Relaxed point defects in Bi3SbSe6 (P21/m)

Each is one defect in a periodic cell, named by the atoms that it adds and removes. Nearby atoms may have rearranged, and its site needn't be the most stable one. Unless it was free, the lattice is the bulk crystal's, which may come from another functional.

Bi in place of one Se atom (Bi19Sb6Se35, charge -2, atomic moments summing to 0.6 μB), relaxed in r2SCAN+rVV10:
60
Lattice="12.1962 0 0.009 0 12.2803 0 -3.8015 0 11.7126" pbc="T T T"
Sb 9.858 1.041 0.323
Sb 9.792 5.056 0.261
Sb 9.964 9.2 0.305
Se 4.433 0.96 0.837
Se 4.569 5.154 0.902
Se 4.539 9.139 0.881
Se 11.314 3.075 1.407
Se 11.39 7.279 1.445
Se 11.38 11.314 1.442
Bi 6.417 3.04 1.735
Bi 6.496 7.159 1.739
Bi 6.465 11.24 1.714
Se 8.439 9.245 2.442
Se 8.342 0.987 2.518
Se 8.396 5.036 2.46
Se 1.891 1.043 3.128
Se 1.854 5.128 3.128
Se 1.927 9.229 3.141
Bi -0.75 1.009 3.931
Bi -0.735 9.181 3.882
Bi -0.791 5.113 3.965
Se 5.383 3.07 4.547
Se 5.37 7.161 4.543
Se 5.395 11.271 4.552
Bi 2.56 3.086 5.119
Bi 2.562 7.163 5.132
Bi 2.57 11.258 5.122
Se 8.678 1.053 5.836
Se -0.32 3.082 5.808
Se -0.318 7.174 5.803
Se 8.669 9.153 5.843
Se -0.311 11.279 5.791
Se 8.67 5.159 5.868
Bi 5.808 1.031 6.638
Bi 5.845 5.139 6.622
Bi 5.837 9.201 6.605
Se 3.001 1.042 7.212
Se 2.998 5.122 7.204
Se 2.988 9.215 7.191
Bi 9.205 3.003 7.74
Bi 9.153 7.178 7.71
Bi 9.22 11.327 7.657
Se 6.556 3.084 8.597
Se 6.525 7.162 8.601
Se 6.582 11.231 8.575
Se 0.017 3.11 9.332
Se 0.006 7.147 9.32
Se 0.016 11.242 9.323
Bi 1.948 1.036 10.047
Bi 1.932 9.202 10.046
Bi 1.935 5.131 10.057
Bi -3.338 0.984 10.285
Se -3.015 5.119 10.338
Se -2.972 9.128 10.302
Se 3.959 3.077 10.927
Se 3.995 7.165 10.927
Se 3.894 11.271 10.868
Sb -1.579 3.109 11.445
Sb -1.602 7.157 11.443
Sb -1.484 11.218 11.483

Sb in place of one Se atom (Bi18Sb7Se35, charge +1), loosely relaxed in r2SCAN+rVV10:
60
Lattice="12.1962 0 0.009 0 12.2803 0 -3.8015 0 11.7126" pbc="T T T"
Sb 9.566 0.76 0.054
Sb 10.063 5.218 0.159
Sb 10.047 9.195 0.184
Sb 1.593 3.196 0.715
Se 4.603 9.045 0.84
Se 4.568 0.812 0.87
Se 4.53 4.98 0.912
Se 11.392 11.255 1.17
Se 11.256 3.156 1.449
Se 11.486 7.174 1.392
Bi 6.49 2.947 1.696
Bi 6.538 6.986 1.715
Bi 6.492 11.087 1.761
Se 8.501 4.95 2.329
Se 8.528 9.021 2.339
Se 8.447 0.871 2.401
Se 1.814 1.185 2.983
Se 1.866 5.228 3.092
Se 1.91 9.302 3.054
Bi -0.708 9.351 3.919
Bi -0.765 1.163 4.001
Bi -0.773 5.256 3.979
Se 5.425 3.164 4.548
Se 5.431 7.314 4.521
Se 5.477 11.363 4.547
Bi 2.649 11.338 5.049
Bi 2.606 3.198 5.111
Bi 2.605 7.297 5.081
Se 8.689 1.16 5.841
Se -0.292 3.204 5.827
Se 8.654 5.304 5.788
Se -0.276 7.332 5.795
Se -0.239 11.388 5.789
Se 8.708 9.332 5.86
Bi 5.805 1.164 6.644
Bi 5.794 5.249 6.593
Bi 5.859 9.328 6.608
Se 2.973 1.103 7.119
Se 2.969 5.226 7.148
Se 2.983 9.357 7.079
Bi 9.125 3.257 7.629
Bi 9.132 7.312 7.695
Bi 9.188 11.432 7.691
Se 6.518 3.201 8.574
Se 6.526 7.258 8.591
Se 6.61 11.371 8.624
Se -0.31 2.512 9.331
Se -0.069 6.991 9.334
Se 0.01 10.989 9.292
Bi 1.852 0.843 9.98
Bi 1.826 8.936 9.977
Bi 1.795 4.89 10.066
Sb -2.452 1.265 10.26
Se -2.964 9.134 10.346
Se -3.028 5.069 10.462
Se 3.759 6.811 10.745
Se 3.838 2.887 10.826
Se 4.029 11.132 10.892
Sb -1.668 7.09 11.523
Sb -1.367 11.093 11.544

Sb in place of one Se atom (Bi18Sb7Se35, charge +3), relaxed in r2SCAN+rVV10:
60
Lattice="12.1962 0 0.009 0 12.2803 0 -3.8015 0 11.7126" pbc="T T T"
Sb 9.862 9.169 0.043
Sb 9.482 1.308 0.24
Sb 9.935 5.18 0.244
Se 4.369 5.052 0.833
Se 4.55 9.118 0.809
Se 4.504 1.012 0.866
Se 11.22 11.325 1.135
Se 11.386 7.201 1.295
Se 11.25 3.07 1.352
Bi 6.642 7.236 1.745
Bi 6.428 11.258 1.694
Bi 6.388 3.056 1.81
Se 8.495 9.239 2.325
Se 8.432 5.118 2.412
Se 8.263 1.025 2.548
Se 1.886 1.059 3.074
Se 1.851 5.083 3.076
Se 1.965 9.212 3.067
Bi -0.722 1.095 3.938
Bi -0.747 5.117 3.934
Bi -0.65 9.182 3.886
Se 5.477 11.302 4.574
Se 5.471 3.064 4.722
Se 5.515 7.262 4.676
Bi 2.667 11.288 5.046
Bi 2.583 3.05 5.102
Bi 2.589 7.18 5.052
Se -0.237 11.263 5.735
Se -0.301 3.079 5.813
Se -0.262 7.207 5.767
Se 8.678 9.204 5.814
Se 8.703 1.064 5.871
Se 8.644 5.129 5.885
Bi 5.785 9.206 6.594
Bi 5.847 1.078 6.729
Bi 5.786 5.149 6.788
Se 2.973 9.192 7.096
Se 2.993 1.021 7.168
Se 2.934 5.133 7.18
Bi 9.479 11.223 7.472
Bi 9.181 3.153 7.7
Bi 9.159 7.198 7.723
Se 6.577 3.091 8.689
Se 6.571 7.228 8.663
Se 7.007 11.381 8.928
Se -0.062 3.02 9.301
Se -0.036 7.146 9.316
Se -0.024 11.256 9.294
Bi 1.84 5.136 9.887
Bi 1.91 1 10
Bi 1.931 9.185 9.97
Se -2.93 9.076 10.328
Se -2.934 5.092 10.405
Sb 8.424 0.347 10.754
Se 3.911 11.25 10.831
Se 3.891 7.116 10.866
Se 3.824 3.103 10.953
Sb -1.585 7.109 11.523
Sb -1.427 10.936 11.487
Sb -1.244 3.331 11.623

Sb in place of one Se atom (Bi18Sb7Se35, charge +5), relaxed in r2SCAN+rVV10:
60
Lattice="12.1962 0 0.009 0 12.2803 0 -3.8015 0 11.7126" pbc="T T T"
Sb 1.964 7.058 0.025
Sb 2.554 10.875 0.023
Sb 10.104 5.113 0.142
Sb 10.022 9.319 0.134
Sb 9.466 1.03 0.341
Se 4.425 5.006 0.828
Se 4.456 9.233 0.838
Se 4.558 1 0.905
Se 11.305 11.361 1.23
Se 11.278 3.002 1.27
Se 11.459 7.161 1.355
Bi 6.774 7.13 1.691
Bi 6.451 3.041 1.754
Bi 6.463 11.238 1.773
Se 8.509 5.103 2.316
Se 8.502 9.154 2.355
Se 8.3 1.001 2.644
Se 1.903 1.041 3.115
Se 1.893 5.095 3.069
Se 1.875 9.272 3.063
Bi -0.717 5.151 3.895
Bi -0.726 9.242 3.931
Bi -0.72 1.051 3.951
Se 5.458 3.11 4.64
Se 5.45 11.25 4.626
Se 5.514 7.215 4.715
Bi 2.616 3.063 5.084
Bi 2.516 7.183 5.068
Bi 2.614 11.292 5.085
Se 8.701 1.049 5.81
Se -0.273 3.099 5.794
Se 8.658 5.202 5.847
Se -0.278 7.189 5.762
Se -0.265 11.283 5.81
Se 8.654 9.185 5.878
Bi 5.791 1.045 6.573
Bi 5.766 5.244 6.646
Bi 5.755 9.157 6.679
Se 2.934 5.179 7.136
Se 2.932 9.177 7.14
Se 2.996 1.039 7.162
Bi 9.434 3.16 7.467
Bi 9.446 11.233 7.489
Bi 9.147 7.184 7.791
Se 6.75 3.018 8.73
Se 6.556 7.181 8.696
Se 6.797 11.364 8.792
Se -0.057 2.983 9.325
Se -0.043 7.125 9.413
Se -0.127 11.271 9.383
Bi 1.868 5.153 9.876
Bi 1.822 9.12 9.882
Bi 1.894 0.983 10
Sb 7.783 1.088 10.086
Se -2.901 5.054 10.41
Se -2.91 9.123 10.458
Se 3.801 7.163 10.796
Se 3.952 2.942 10.921
Se 4.034 11.302 10.936
Sb -1.18 3.273 11.677

Sb in place of one Se atom (Bi18Sb7Se35, charge -1), relaxed in r2SCAN+rVV10:
60
Lattice="12.1962 0 0.009 0 12.2803 0 -3.8015 0 11.7126" pbc="T T T"
Sb 9.98 1.11 0.207
Sb 9.853 5.221 0.259
Sb 9.876 9.27 0.263
Se 4.514 1.04 0.864
Se 4.551 5.16 0.857
Se 4.539 9.186 0.861
Se 11.362 3.122 1.385
Se 11.358 7.212 1.367
Se 11.369 11.279 1.397
Bi 6.508 3.056 1.72
Bi 6.468 7.176 1.714
Bi 6.505 11.289 1.717
Se 8.408 1.029 2.446
Se 8.43 5.114 2.444
Se 8.427 9.247 2.44
Se 1.878 1.04 3.086
Se 1.862 5.14 3.095
Se 1.867 9.212 3.099
Bi -0.741 1.056 3.934
Bi -0.767 5.147 3.968
Bi -0.76 9.237 3.968
Se 5.408 3.046 4.543
Se 5.383 7.15 4.522
Se 5.411 11.253 4.546
Bi 2.58 3.088 5.079
Bi 2.58 7.168 5.086
Bi 2.583 11.257 5.076
Se 8.676 0.992 5.846
Se -0.303 3.088 5.804
Se -0.301 7.186 5.82
Se -0.299 11.29 5.805
Se 8.678 5.112 5.853
Se 8.68 9.146 5.852
Bi 5.792 1.012 6.625
Bi 5.836 5.116 6.602
Bi 5.823 9.185 6.609
Se 2.972 1.029 7.155
Se 2.992 5.115 7.158
Se 2.985 9.222 7.155
Bi 9.176 2.949 7.738
Bi 9.162 7.114 7.676
Bi 9.166 11.271 7.707
Se 6.541 3.076 8.589
Se 6.543 7.14 8.59
Se 6.535 11.204 8.584
Se 0.006 3.084 9.321
Se 0.018 7.158 9.284
Se -0.013 11.246 9.327
Bi 1.902 1.021 10.034
Bi 1.945 5.104 10.022
Bi 1.926 9.22 10.023
Sb -3.259 0.992 10.281
Se -2.968 5.109 10.341
Se -2.972 9.141 10.326
Se 3.927 3.064 10.867
Se 3.969 7.169 10.889
Se 3.914 11.261 10.859
Sb -1.493 7.106 11.441
Sb -1.571 3.053 11.465
Sb -1.6 11.156 11.464

Sb in place of one Se atom (Bi18Sb7Se35, charge -3), relaxed in r2SCAN+rVV10:
60
Lattice="12.1962 0 0.009 0 12.2803 0 -3.8015 0 11.7126" pbc="T T T"
Sb 10.046 1.04 0.225
Sb 9.784 5.046 0.198
Sb 9.999 9.195 0.309
Se 4.272 0.826 0.822
Se 4.577 5.137 0.853
Se 4.551 9.127 0.891
Se 11.366 3.073 1.376
Se 11.417 11.311 1.428
Se 11.502 7.425 1.53
Bi 6.437 2.944 1.571
Bi 6.512 7.117 1.699
Bi 6.525 11.234 1.722
Se 8.394 0.997 2.428
Se 8.436 5.015 2.39
Se 8.45 9.224 2.446
Se 1.855 5.148 3.106
Se 1.862 1.048 3.162
Se 1.966 9.306 3.191
Bi -0.803 5.146 3.931
Bi -0.701 9.211 3.886
Bi -0.785 1.029 3.963
Se 5.348 3.002 4.438
Se 5.37 7.174 4.493
Se 5.37 11.254 4.542
Bi 2.57 3.091 5.121
Bi 2.567 7.174 5.114
Bi 2.553 11.301 5.199
Se -0.329 3.119 5.793
Se 8.678 5.087 5.818
Se -0.322 7.181 5.781
Se -0.312 11.341 5.846
Se 8.692 1.024 5.851
Se 8.678 9.176 5.874
Bi 5.852 5.101 6.502
Bi 5.799 1.042 6.587
Bi 5.838 9.214 6.592
Se 3.02 5.144 7.172
Se 2.992 9.217 7.199
Se 3.027 1.111 7.274
Bi 9.202 3.04 7.7
Bi 9.106 7.19 7.747
Bi 9.212 11.322 7.731
Se 6.551 3.088 8.531
Se 6.455 7.081 8.511
Se 6.547 11.227 8.569
Se 0.023 3.092 9.322
Se -0.012 7.148 9.272
Se -0.032 11.247 9.359
Bi 1.913 5.137 10.017
Bi 1.896 9.235 10.048
Bi 1.973 1.09 10.179
Se -3.105 8.958 10.151
Sb -3.219 0.986 10.285
Se -3.02 5.079 10.321
Se 4.1 3.198 10.896
Se 3.996 7.186 10.888
Se 3.875 11.247 10.862
Sb -1.589 3.081 11.434
Sb -1.648 7.161 11.374
Sb -1.46 11.291 11.535

Sb in place of one Se atom (Bi18Sb7Se35, charge +4, atomic moments summing to 0.6 μB), loosely relaxed in r2SCAN+rVV10:
60
Lattice="12.1962 0 0.009 0 12.2803 0 -3.8015 0 11.7126" pbc="T T T"
Sb 10.024 9.295 0.149
Sb 10.078 5.126 0.183
Sb 9.566 1.069 0.374
Se 4.393 5.023 0.821
Se 4.437 9.169 0.841
Se 4.54 0.992 0.896
Se 11.313 11.354 1.247
Se 11.302 3.014 1.337
Se 11.441 7.166 1.347
Bi 6.447 3.018 1.741
Bi 6.765 7.134 1.688
Bi 6.469 11.229 1.735
Se 8.485 5.097 2.348
Se 8.491 9.168 2.359
Se 8.252 0.977 2.67
Se 1.889 1.061 3.123
Se 1.875 5.117 3.09
Se 1.876 9.279 3.078
Bi -0.741 5.178 3.923
Bi -0.73 9.266 3.941
Bi -0.724 1.072 3.988
Se 5.43 3.103 4.628
Se 5.43 11.256 4.611
Se 5.502 7.207 4.691
Bi 2.575 3.085 5.098
Bi 2.515 7.198 5.076
Bi 2.588 11.306 5.094
Se 8.712 1.04 5.849
Se -0.296 3.122 5.813
Se 8.668 5.193 5.848
Se -0.278 7.22 5.782
Se -0.277 11.288 5.831
Se 8.677 9.19 5.872
Bi 5.787 1.043 6.551
Bi 5.789 5.235 6.627
Bi 5.787 9.17 6.641
Se 2.958 5.195 7.149
Se 2.994 1.054 7.17
Se 2.964 9.197 7.151
Bi 9.361 3.148 7.551
Bi 9.38 11.238 7.564
Bi 9.163 7.179 7.771
Se 6.722 3.019 8.717
Se 6.558 7.182 8.665
Se 6.761 11.339 8.78
Se -0.042 2.973 9.313
Se -0.038 7.113 9.357
Se -0.077 11.253 9.374
Bi 1.902 5.099 9.899
Bi 1.868 9.144 9.916
Bi 1.942 0.978 10.016
Sb 7.852 1.068 10.005
Se -2.912 5.049 10.397
Se -2.925 9.132 10.44
Se 3.84 7.126 10.808
Se 3.896 3.009 10.904
Se 3.954 11.23 10.904
Sb -1.187 3.265 11.638
Sb -1.66 7.067 11.58
Sb -1.228 10.841 11.698

Sb in place of one Se atom (Bi18Sb7Se35, charge -2, atomic moments summing to 0.6 μB), relaxed in r2SCAN+rVV10:
60
Lattice="12.1962 0 0.009 0 12.2803 0 -3.8015 0 11.7126" pbc="T T T"
Sb 10.022 1.043 0.227
Sb 9.79 5.064 0.247
Sb 9.971 9.202 0.292
Se 4.444 0.968 0.821
Se 4.563 5.14 0.882
Se 4.533 9.154 0.857
Se 11.347 3.094 1.381
Se 11.382 7.274 1.426
Se 11.411 11.3 1.419
Bi 6.461 3.02 1.715
Bi 6.476 7.161 1.716
Bi 6.507 11.26 1.695
Se 8.392 0.991 2.438
Se 8.399 5.048 2.447
Se 8.437 9.239 2.429
Se 1.883 1.043 3.104
Se 1.847 5.13 3.108
Se 1.918 9.226 3.119
Bi -0.76 1.01 3.918
Bi -0.737 9.175 3.886
Bi -0.79 5.116 3.966
Se 5.387 3.068 4.531
Se 5.379 7.16 4.527
Se 5.397 11.27 4.535
Bi 2.56 3.082 5.097
Bi 2.572 7.162 5.107
Bi 2.568 11.26 5.097
Se 8.681 1.044 5.847
Se -0.32 3.077 5.796
Se -0.312 7.171 5.797
Se -0.312 11.279 5.775
Se 8.677 5.143 5.878
Se 8.675 9.173 5.857
Bi 5.804 1.03 6.614
Bi 5.837 5.134 6.608
Bi 5.83 9.211 6.594
Se 2.993 1.039 7.186
Se 2.992 5.121 7.179
Se 2.983 9.218 7.165
Bi 9.182 3.02 7.746
Bi 9.14 7.185 7.725
Bi 9.193 11.319 7.689
Se 6.534 3.085 8.585
Se 6.51 7.162 8.59
Se 6.556 11.229 8.571
Se 0.013 3.101 9.314
Se 0.002 7.147 9.29
Se 0.011 11.261 9.305
Bi 1.954 1.038 10.031
Bi 1.935 5.124 10.043
Bi 1.93 9.212 10.025
Sb -3.234 0.995 10.281
Se -3.01 5.107 10.326
Se -2.974 9.125 10.289
Se 3.887 11.262 10.838
Se 3.962 3.092 10.899
Se 3.977 7.168 10.906
Sb -1.578 3.087 11.434
Sb -1.572 7.158 11.419
Sb -1.488 11.253 11.468

Se in place of one Bi atom (Bi17Sb6Se37, charge -1), loosely relaxed in r2SCAN+rVV10:
60
Lattice="12.1962 0 0.009 0 12.2803 0 -3.8015 0 11.7126" pbc="T T T"
Sb 9.935 5.175 0.142
Sb 9.925 9.337 0.188
Sb 9.885 1.089 0.293
Se 4.465 5.14 0.779
Se 4.439 9.241 0.812
Se 4.412 1.063 0.926
Se 11.33 3.153 1.27
Se 11.353 7.207 1.251
Se 11.311 11.29 1.36
Bi 6.463 7.184 1.647
Bi 6.482 3.081 1.704
Bi 6.466 11.302 1.732
Se 8.393 5.165 2.323
Se 8.376 9.225 2.343
Se 8.39 1.056 2.466
Se 1.946 5.089 3.06
Se 1.869 9.296 3.114
Se 1.534 1.048 3.347
Bi -0.73 5.131 3.767
Bi -0.779 9.241 3.983
Se 5.423 7.142 4.508
Se 5.445 3.042 4.562
Se 5.323 11.249 4.564
Se -0.398 1.25 4.779
Bi 2.585 7.181 5.006
Bi 2.668 3.124 5.177
Bi 2.462 11.22 5.246
Se -0.323 7.06 5.675
Se -0.243 3.401 5.845
Se 8.659 9.162 5.806
Se 8.789 0.99 5.929
Se 8.697 5.045 5.857
Se -0.258 10.69 6.134
Bi 5.863 5.119 6.605
Bi 5.82 9.2 6.609
Bi 5.878 0.959 6.651
Se 3.02 5.184 7.142
Se 3.034 9.118 7.195
Se 3.042 1.057 7.263
Bi 9.178 7.113 7.648
Bi 9.246 11.148 7.678
Bi 9.121 3.022 7.789
Se 6.505 3.054 8.616
Se 6.579 7.145 8.587
Se 6.567 11.198 8.597
Se -0.014 7.185 9.22
Se -0.05 3.055 9.274
Se -0.05 11.326 9.325
Bi 1.905 5.128 9.971
Bi 1.89 9.24 9.982
Bi 1.883 1.05 10.055
Se -3.008 0.992 10.339
Se -2.963 5.105 10.29
Se -2.957 9.184 10.313
Se 3.833 7.187 10.783
Se 3.871 3.078 10.856
Se 3.867 11.285 10.872
Sb -1.554 3.005 11.439
Sb -1.478 7.111 11.411
Sb -1.547 11.19 11.483

Se in place of one Bi atom (Bi17Sb6Se37, charge -3), loosely relaxed in r2SCAN+rVV10:
60
Lattice="12.1962 0 0.009 0 12.2803 0 -3.8015 0 11.7126" pbc="T T T"
Sb 9.946 1.057 0.223
Sb 9.766 5.099 0.167
Sb 9.825 9.281 0.162
Se 4.533 5.023 0.84
Se 4.517 9.287 0.828
Se 3.729 1.011 1.082
Se 11.343 3.108 1.327
Se 11.367 11.255 1.317
Se 11.525 7.192 1.534
Bi 6.609 11.297 1.525
Bi 6.593 3.033 1.56
Bi 6.468 7.163 1.63
Se 8.502 1.004 2.427
Se 8.41 5.162 2.426
Se 8.429 9.166 2.396
Se 1.997 5.079 3.108
Se 1.997 9.278 3.117
Se 1.769 1.038 3.237
Bi -0.641 5.19 3.813
Bi -0.652 9.175 3.799
Bi -0.846 1.053 4.089
Se 5.413 3.044 4.491
Se 5.451 7.174 4.497
Se 5.41 11.308 4.479
Bi 2.625 7.176 5.071
Bi 2.625 3.041 5.215
Bi 2.624 11.314 5.2
Se -0.26 7.18 5.739
Se -0.279 3.133 5.832
Se -0.282 11.243 5.819
Se 8.741 1.032 5.878
Se 8.738 5.112 5.883
Se 8.732 9.206 5.861
Bi 5.87 5.096 6.548
Bi 5.867 9.258 6.541
Bi 5.783 1.028 6.599
Se 3.041 5.151 7.17
Se 3.034 9.191 7.165
Se 3.046 1.038 7.293
Bi 9.256 3.092 7.706
Bi 9.272 11.245 7.659
Bi 9.086 7.167 7.84
Se 6.591 3.083 8.548
Se 6.423 7.179 8.514
Se 6.617 11.243 8.542
Se -0.06 2.955 9.346
Se -0.027 11.341 9.338
Se -0.049 7.137 9.357
Bi 1.758 5.025 9.959
Bi 1.77 9.258 9.955
Se -3.164 5.205 10.196
Se -3.119 9.061 10.223
Se -3.054 0.985 10.301
Se 3.852 7.14 10.815
Se 4.204 3.266 10.889
Se 4.199 11.059 10.864
Se 1.85 1.037 11.406
Sb -1.589 2.986 11.421
Sb -1.524 11.25 11.429
Sb -1.876 7.117 11.497

Se in place of one Bi atom (Bi17Sb6Se37, charge -7), relaxed in r2SCAN+rVV10:
60
Lattice="12.1962 0 0.009 0 12.2803 0 -3.8015 0 11.7126" pbc="T T T"
Sb 9.761 5.417 0.033
Sb 9.688 9.12 0.124
Sb 1.305 3.111 0.414
Sb 10.43 0.828 0.563
Se 4.573 1.091 0.804
Se 4.401 9.357 0.939
Se 4.515 5.014 1.004
Se 11.376 10.698 1.248
Se 11.262 7.241 1.253
Se 11.087 3.607 1.38
Bi 6.6 3.018 1.712
Bi 6.245 7.181 1.719
Bi 6.522 11.352 1.724
Se 0.474 1.052 1.994
Se 8.372 5.281 2.298
Se 8.332 9.188 2.39
Se 8.59 0.969 2.508
Se 1.87 5.15 3.23
Se 1.857 9.151 3.217
Se 2.939 0.988 3.416
Bi -0.771 5.078 4.097
Bi -0.781 9.321 4.063
Se 5.47 3.094 4.595
Se 5.357 7.113 4.597
Se 5.527 11.151 4.617
Bi 2.529 2.996 5.242
Bi 2.499 11.261 5.216
Bi 2.521 7.142 5.286
Se -0.342 2.945 5.646
Se -0.31 11.457 5.6
Se 8.681 5.027 5.83
Se -0.315 7.197 5.932
Se 8.772 0.963 5.959
Se 8.686 9.156 5.953
Bi 5.936 1.001 6.566
Bi 5.832 9.195 6.647
Bi 5.861 5.042 6.664
Se 3.052 0.987 7.231
Se 3.074 5.116 7.36
Se 3.045 9.173 7.378
Bi 9.359 3.094 7.656
Bi 9.092 7.199 7.885
Bi 9.217 11.279 7.902
Se 6.669 3.024 8.608
Se 6.429 7.109 8.611
Se 6.532 11.212 8.616
Se -0.068 7.107 9.342
Se -0.097 11.384 9.301
Se -0.1 3.071 9.42
Bi 1.808 1.147 9.967
Bi 1.759 4.994 10.075
Se -3.044 9.016 10.116
Bi 1.803 9.307 10.099
Se -3.093 0.979 10.184
Se -3.145 5.179 10.193
Se 3.918 3.09 10.865
Se 3.633 7.217 10.864
Se 3.821 11.25 10.866
Sb -1.77 7.076 11.356
Sb -1.667 11.547 11.497

Se in place of one Bi atom (Bi17Sb6Se37, charge -6, atomic moments summing to 0.6 μB), loosely relaxed in r2SCAN+rVV10:
60
Lattice="12.1962 0 0.009 0 12.2803 0 -3.8015 0 11.7126" pbc="T T T"
Sb 9.676 9.1 0.131
Sb 10.376 0.774 0.612
Sb 1.318 2.887 0.561
Se 4.566 1.072 0.784
Se 4.385 9.316 0.89
Se 4.493 4.992 0.98
Se 11.066 3.575 1.325
Se 11.266 7.23 1.258
Se 11.364 10.674 1.259
Bi 6.583 3.028 1.684
Bi 6.257 7.145 1.708
Bi 6.509 11.325 1.716
Se 0.343 1.03 2.174
Se 8.382 5.253 2.24
Se 8.306 9.151 2.391
Se 8.542 0.941 2.529
Se 1.854 5.117 3.189
Se 1.871 9.184 3.206
Se 2.933 1.058 3.408
Bi -0.787 5.093 4.085
Bi -0.768 9.335 4.053
Se 5.464 3.14 4.618
Se 5.399 7.152 4.61
Se 5.498 11.185 4.611
Bi 2.536 7.166 5.247
Bi 2.514 11.307 5.194
Bi 2.515 3.041 5.265
Se -0.321 11.45 5.628
Se -0.35 2.99 5.662
Se 8.763 1.015 5.935
Se 8.689 5.079 5.869
Se -0.285 7.196 5.907
Se 8.709 9.189 5.947
Bi 5.936 1.046 6.581
Bi 5.824 9.229 6.647
Bi 5.859 5.075 6.672
Se 3.055 1.004 7.227
Se 3.037 9.17 7.317
Se 3.077 5.169 7.353
Bi 9.363 3.118 7.687
Bi 9.22 11.241 7.744
Bi 9.083 7.172 7.948
Se 6.665 3.046 8.615
Se 6.424 7.166 8.632
Se 6.578 11.248 8.62
Se -0.074 7.102 9.325
Se -0.121 11.364 9.286
Se -0.089 3.034 9.392
Bi 1.821 1.132 9.946
Bi 1.74 4.973 10.043
Bi 1.822 9.281 10.08
Se -3.122 5.16 10.212
Se -3.034 9.038 10.153
Se -3.068 1.051 10.316
Se 3.887 3.066 10.84
Se 3.621 7.193 10.851
Se 3.838 11.229 10.865
Sb -1.73 7.09 11.37
Sb -1.544 11.495 11.507
Sb 6.037 5.426 11.683

Se in place of one Sb atom (Bi18Sb5Se37, charge +1), relaxed in r2SCAN+rVV10:
60
Lattice="12.1962 0 0.009 0 12.2803 0 -3.8015 0 11.7126" pbc="T T T"
Sb 9.779 5.275 0.216
Sb 9.776 9.257 0.236
Se 9.924 1.089 0.674
Se 4.507 1.036 0.807
Se 4.535 5.118 0.856
Se 4.537 9.222 0.864
Se 11.299 7.218 1.34
Se 11.347 2.923 1.364
Se 11.328 11.434 1.357
Bi 6.444 3.104 1.698
Bi 6.424 11.232 1.702
Bi 6.479 7.17 1.793
Se 8.401 5.108 2.448
Se 8.389 9.252 2.466
Se 8.46 1.038 2.559
Se 1.793 5.086 3.032
Se 1.795 9.25 3.038
Se 1.928 1.021 3.115
Bi -0.674 1.042 4.023
Bi -0.782 5.135 4.01
Bi -0.779 9.217 4.022
Se 5.439 3.072 4.551
Se 5.429 7.16 4.554
Se 5.436 11.229 4.555
Bi 2.585 7.159 5.016
Bi 2.607 3.081 5.055
Bi 2.604 11.238 5.056
Se -0.266 3.098 5.848
Se -0.268 7.17 5.838
Se 8.703 1.003 5.881
Se 8.695 5.115 5.898
Se 8.693 9.165 5.912
Se -0.265 11.251 5.854
Bi 5.814 1.014 6.638
Bi 5.809 5.101 6.65
Bi 5.806 9.206 6.657
Se 2.987 1.023 7.13
Se 2.968 5.156 7.123
Se 2.963 9.156 7.129
Bi 9.142 3.053 7.719
Bi 9.144 11.229 7.725
Bi 9.149 7.134 7.771
Se 6.536 3.045 8.612
Se 6.543 7.139 8.639
Se 6.538 11.25 8.618
Se 0.071 3.095 9.266
Se 0.004 7.16 9.329
Se 0.071 11.23 9.269
Bi 2.013 1.034 9.991
Bi 1.949 5.107 9.996
Bi 1.942 9.23 9.996
Se -2.899 0.988 10.319
Se -2.96 5.055 10.401
Se -2.962 9.199 10.372
Se 3.927 3.076 10.89
Se 4.039 7.17 10.945
Se 3.925 11.256 10.891
Sb -1.428 2.979 11.43
Sb -1.458 11.219 11.42
Sb -1.557 7.1 11.458

Se in place of one Sb atom (Bi18Sb5Se37, charge -1), loosely relaxed in r2SCAN+rVV10:
60
Lattice="12.1962 0 0.009 0 12.2803 0 -3.8015 0 11.7126" pbc="T T T"
Sb 9.89 5.22 0.198
Sb 9.924 9.189 0.234
Se 4.453 1.023 0.809
Se 4.459 5.08 0.835
Se 4.492 9.276 0.85
Se 10.454 1.117 1.037
Se 11.331 7.17 1.33
Se 11.41 3.452 1.4
Se 11.413 10.917 1.448
Bi 6.495 3.073 1.634
Bi 6.505 11.262 1.627
Bi 6.416 7.172 1.678
Se 8.352 5.146 2.363
Se 8.349 9.184 2.381
Se 8.509 1.069 2.472
Se 1.858 1.028 3.093
Se 1.873 5.165 3.141
Se 1.902 9.161 3.139
Bi -0.727 1.02 4.046
Bi -0.757 5.125 4.014
Bi -0.735 9.218 3.974
Se 5.446 3.06 4.536
Se 5.399 7.167 4.526
Se 5.447 11.265 4.536
Bi 2.619 3.079 5.073
Bi 2.579 7.162 5.13
Bi 2.625 11.249 5.072
Se -0.254 11.226 5.846
Se 8.709 1.017 5.948
Se -0.255 3.092 5.858
Se 8.718 5.094 5.896
Se -0.275 7.168 5.878
Se 8.72 9.23 5.902
Bi 5.817 1.021 6.626
Bi 5.833 5.11 6.613
Bi 5.84 9.216 6.616
Se 2.986 1.022 7.143
Se 3.027 5.071 7.187
Se 3.027 9.252 7.186
Bi 9.173 7.163 7.743
Bi 9.116 3.078 7.786
Bi 9.113 11.237 7.795
Se 6.497 3.076 8.611
Se 6.535 7.158 8.594
Se 6.493 11.245 8.618
Se -0.07 3.035 9.265
Se -0.034 7.164 9.258
Se -0.078 11.27 9.269
Bi 1.906 1.011 9.973
Bi 1.927 5.067 9.984
Bi 1.928 9.251 9.981
Se -2.975 5.105 10.326
Se -2.993 9.168 10.308
Se -3.046 0.997 10.469
Se 3.852 3.042 10.824
Se 3.793 7.162 10.808
Se 3.868 11.277 10.821
Sb -1.494 7.099 11.402
Sb -1.485 2.997 11.462
Sb -1.526 11.2 11.452
